Relaxed structures from a DFT study of the gas-phase oxidative addition CoCp(CO) + HCl → CoHCpCl(CO)

They can include metastable forms and fragments. Learned potentials proposed many of the starting structures.

A free molecule (6 C, 1 Cl, 1 Co, 6 H and 1 O atoms, singlet), relaxed in ωB97X-D3(BJ):
15
pbc="F F F"
Co -0.192 -0.725 -0.168
C 0.618 0.962 -1.06
H 1.096 0.956 -2.039
C -0.763 1.153 -0.803
H -1.542 1.308 -1.548
C -0.969 1.076 0.62
H -1.935 1.134 1.118
C 0.267 0.803 1.23
H 0.441 0.649 2.295
C 1.255 0.682 0.186
H 2.313 0.465 0.328
C 0.464 -2.192 0.579
O 0.875 -3.154 1.018
Cl -2.14 -1.72 -0.381
H 0.212 -1.398 -1.376
